Relaxed crystal structures

Y3Ni6Al2 (Im-3m), relaxed in r2SCAN:
{"group": "Im-3m", "cell": {"a": 8.882}, "sites": [["Y", "12e", 0.2942, 0, 0], ["Ni", "24h", 0, 0.3332, 0.3332], ["Al", "8c", 0.25, 0.25, 0.25]]}
